Relaxed surfaces of InAs (F-43m)

Miller indices refer to the conventional cell with roughly a = 6.1 Å. A slab's termination, or an adsorbate's site, needn't be the most stable one. Unless it was free, the lattice is the bulk crystal's, which may come from another functional.

A (110) slab with O added as an adsorbate (8 As, 8 In and 1 O atoms), relaxed in RPBE with the first 8 atoms held:
17
Lattice="4.4228 6.2548 0 -4.4228 6.2548 0 0 0 20.9742" pbc="T T F"
As -2.211 7.834 5.649
As 2.211 7.834 5.649
In 0 0.285 6.441
In 0 6.54 6.441
In -2.211 9.229 7.971
In 2.211 9.229 7.971
As 0 4.543 8.215
As 0 10.798 8.215
As -2.213 7.688 10.272
As 2.215 7.687 10.271
In 0.001 6.096 10.522
In 0.001 12.345 10.462
In -2.049 3.306 12.179
In 2.048 3.306 12.179
As 0 10.805 12.763
As 0 4.811 12.93
O 0.002 11.901 14.039

A (110) slab with O added as an adsorbate (8 As, 8 In and 1 O atoms), relaxed in RPBE with the first 8 atoms held:
17
Lattice="4.4228 6.2548 0 -4.4228 6.2548 0 0 0 20.9742" pbc="T T F"
As -2.211 7.834 5.649
As 2.211 7.834 5.649
In 0 0.285 6.441
In 0 6.54 6.441
In -2.211 9.229 7.971
In 2.211 9.229 7.971
As 0 4.543 8.215
As 0 10.798 8.215
As -2.194 7.566 10.173
As 2.113 7.725 10.283
In 4.325 6.167 10.482
In 0.011 5.964 10.575
In -2.384 3.533 12.011
In -1.87 9.367 12.039
As -0.126 11.107 12.85
As -0.226 4.724 13.073
O 0.811 3.267 13.187

A (110) slab with CO added as an adsorbate (8 As, 1 C, 8 In and 1 O atoms), relaxed in RPBE with the first 8 atoms held:
18
Lattice="4.4228 6.2548 0 -4.4228 6.2548 0 0 0 20.9742" pbc="T T F"
As -2.211 7.834 5.649
As 2.211 7.834 5.649
In 0 0.285 6.441
In 0 6.54 6.441
In -2.211 9.229 7.971
In 2.211 9.229 7.971
As 0 4.543 8.215
As 0 10.798 8.215
As -2.212 7.671 10.259
As 2.212 7.671 10.259
In 0 6.102 10.503
In 0 12.356 10.504
In -2.212 3.411 12.035
In 2.212 3.411 12.035
As 0 4.704 12.826
As 0 10.959 12.828
O 0.084 6.619 17.128
C 0.084 5.481 17.2

A (110) slab with CO added as an adsorbate (8 As, 1 C, 8 In and 1 O atoms), relaxed in RPBE with the first 8 atoms held:
18
Lattice="4.4228 6.2548 0 -4.4228 6.2548 0 0 0 20.9742" pbc="T T F"
As -2.211 7.834 5.649
As 2.211 7.834 5.649
In 0 0.285 6.441
In 0 6.54 6.441
In -2.211 9.229 7.971
In 2.211 9.229 7.971
As 0 4.543 8.215
As 0 10.798 8.215
As -2.211 7.675 10.254
As 2.212 7.667 10.258
In -0.004 6.101 10.501
In 0.005 12.357 10.501
In -2.21 3.41 12.028
In 2.213 3.382 12.07
As -0.003 4.706 12.823
As 0.006 10.961 12.823
C -2.192 7.959 14.777
O -2.179 7.635 15.868

A (110) slab (4 As and 4 In atoms), relaxed in r2SCAN+rVV10:
8
Lattice="4.301 0 0 0 6.0825 0 0 0 20.7915" pbc="T T F"
As 2.15 1.544 6.883
In 0 0.283 7.676
In 2.15 2.884 9.164
As 0 4.413 9.403
As 2.15 1.372 11.389
In 0 5.926 11.628
In 2.15 3.324 13.115
As 0 4.585 13.908

A (110) slab with O added as an adsorbate (8 As, 8 In and 1 O atoms), relaxed in r2SCAN+rVV10 with the first 8 atoms held:
17
Lattice="4.301 6.0825 0 -4.301 6.0825 0 0 0 20.7915" pbc="T T F"
As -2.15 7.626 5.633
As 2.15 7.626 5.633
In 0 0.283 6.426
In 0 6.365 6.426
In -2.15 8.967 7.914
In 2.15 8.967 7.914
As 0 4.413 8.153
As 0 10.496 8.153
As 2.13 7.327 10.04
As -2.04 7.527 10.176
In -0.019 5.783 10.449
In -4.191 6.007 10.356
In 2.366 3.472 11.843
In 1.845 9.105 11.847
As 0.183 10.828 12.686
O -0.711 3.077 12.906
As 0.233 4.578 12.872

A (110) slab with O added as an adsorbate (8 As, 8 In and 1 O atoms), relaxed in r2SCAN+rVV10 with the first 8 atoms held:
17
Lattice="4.301 6.0825 0 -4.301 6.0825 0 0 0 20.7915" pbc="T T F"
As -2.15 7.626 5.633
As 2.15 7.626 5.633
In 0 0.283 6.426
In 0 6.365 6.426
In -2.15 8.967 7.914
In 2.15 8.967 7.914
As 0 4.413 8.153
As 0 10.496 8.153
As -2.155 7.483 10.164
As 2.152 7.483 10.162
In -0.001 5.937 10.313
In -0.001 12.004 10.4
In -2.004 9.323 12.015
In 1.991 9.322 12.015
As -0.006 4.473 12.543
As -0.006 10.788 12.768
O -0.003 5.693 13.677

A (110) slab with S added as an adsorbate (8 As, 8 In and 1 S atoms), relaxed in r2SCAN+rVV10 with the first 8 atoms held:
17
Lattice="4.301 6.0825 0 -4.301 6.0825 0 0 0 20.7915" pbc="T T F"
As -2.15 7.626 5.633
As 2.15 7.626 5.633
In 0 0.283 6.426
In 0 6.365 6.426
In -2.15 8.967 7.914
In 2.15 8.967 7.914
As 0 4.413 8.153
As 0 10.496 8.153
As -2.14 7.361 10.069
As 2.098 7.544 10.172
In 0.054 5.841 10.384
In 4.217 5.97 10.391
In -2.432 3.469 11.842
In -2.045 9.062 12.004
As -0.273 10.768 12.709
As -0.465 4.885 12.825
S 0.272 2.798 13.409

A (110) slab with S added as an adsorbate (8 As, 8 In and 1 S atoms), relaxed in r2SCAN+rVV10 with the first 8 atoms held:
17
Lattice="4.301 6.0825 0 -4.301 6.0825 0 0 0 20.7915" pbc="T T F"
As -2.15 7.626 5.633
As 2.15 7.626 5.633
In 0 0.283 6.426
In 0 6.365 6.426
In -2.15 8.967 7.914
In 2.15 8.967 7.914
As 0 4.413 8.153
As 0 10.496 8.153
As -2.124 7.458 10.148
As 2.123 7.46 10.148
In -0.002 12.049 10.341
In 0 5.869 10.422
In -1.939 3.104 12.092
In 1.931 3.097 12.092
As -0.004 10.491 12.451
As -0.001 4.673 12.803
S -0.005 0.328 13.418

A (110) slab with S added as an adsorbate (8 As, 8 In and 1 S atoms), relaxed in r2SCAN+rVV10 with the first 8 atoms held:
17
Lattice="4.301 6.0825 0 -4.301 6.0825 0 0 0 20.7915" pbc="T T F"
As -2.15 7.626 5.633
As 2.15 7.626 5.633
In 0 0.283 6.426
In 0 6.365 6.426
In -2.15 8.967 7.914
In 2.15 8.967 7.914
As 0 4.413 8.153
As 0 10.496 8.153
As -2.243 7.427 10.1
In 0.001 5.972 10.247
As 2.135 7.585 10.225
In -0.122 11.954 10.425
In -2.13 3.519 11.991
In -1.229 8.484 12.234
As 0.102 4.771 12.588
As -0.061 10.717 12.772
S -0.589 6.595 13.736

A (110) slab (8 As and 8 In atoms), relaxed in r2SCAN+rVV10 with the first 8 atoms held:
16
Lattice="4.301 6.0825 0 -4.301 6.0825 0 0 0 20.7915" pbc="T T F"
As -2.15 7.626 5.633
As 2.15 7.626 5.633
In 0 0.283 6.426
In 0 6.365 6.426
In -2.15 8.967 7.914
In 2.15 8.967 7.914
As 0 4.413 8.153
As 0 10.496 8.153
As -2.15 7.453 10.138
As 2.151 7.453 10.137
In 0.001 5.924 10.38
In 0.001 12.007 10.379
In -2.152 3.322 11.863
In 2.149 3.322 11.863
As -0.001 4.581 12.659
As -0.001 10.664 12.659

A (110) slab with N added as an adsorbate (8 As, 8 In and 1 N atoms, net moment 1 μB), relaxed in RPBE with the first 8 atoms held:
17
Lattice="4.4228 6.2548 0 -4.4228 6.2548 0 0 0 20.9742" pbc="T T F"
As -2.211 7.834 5.649
As 2.211 7.834 5.649
In 0 0.285 6.441
In 0 6.54 6.441
In -2.211 9.229 7.971
In 2.211 9.229 7.971
As 0 4.543 8.215
As 0 10.798 8.215
As -2.217 7.662 10.272
As 2.211 7.74 10.29
In 0.037 6.135 10.431
In -0.034 12.361 10.518
In 2.35 3.416 12.013
N 0.601 4.778 12.002
In 2.018 9.438 12.393
As -0.033 11.067 12.905
As -0.019 3.889 13.484

A (210) slab (22 As and 22 In atoms), relaxed in r2SCAN+rVV10:
44
Lattice="6.0825 0 0 0 13.6009 0 0 0 29.301" pbc="T T F"
In 3.505 5.566 7.231
As 5.237 2.786 7.519
As 4.415 11.672 8.245
As 0.996 4.288 8.347
In 5.729 0.346 8.467
In 3.077 2.828 9.338
In 5.67 9.741 9.512
As 4.458 7.386 9.568
As 1.684 0.692 10.034
In 6.059 5.455 10.528
In 3.105 12.157 10.518
As 1.562 10.12 11.191
As 4.535 3.488 11.431
In 3.104 8.015 11.76
In 0.027 1.432 11.997
As 1.506 6.101 12.591
As 4.598 12.924 12.576
In 0.025 10.869 13.233
In 3.017 4.125 13.445
As 4.562 8.806 13.834
As 1.543 2.044 14.053
In 3.102 0 14.65
In 6.076 6.8 14.65
As 1.543 11.557 15.248
As 4.562 4.795 15.467
In 3.017 9.476 15.856
In 0.025 2.732 16.068
As 4.598 0.677 16.725
As 1.506 7.5 16.71
In 0.027 12.169 17.304
In 3.104 5.585 17.541
As 4.535 10.113 17.87
As 1.562 3.48 18.11
In 3.105 1.444 18.783
In 6.059 8.146 18.773
As 1.684 12.909 19.267
As 4.458 6.215 19.733
In 5.67 3.86 19.789
In 3.077 10.773 19.963
In 5.729 13.255 20.834
As 0.996 9.313 20.954
As 4.415 1.929 21.056
As 5.237 10.815 21.782
In 3.505 8.035 22.07
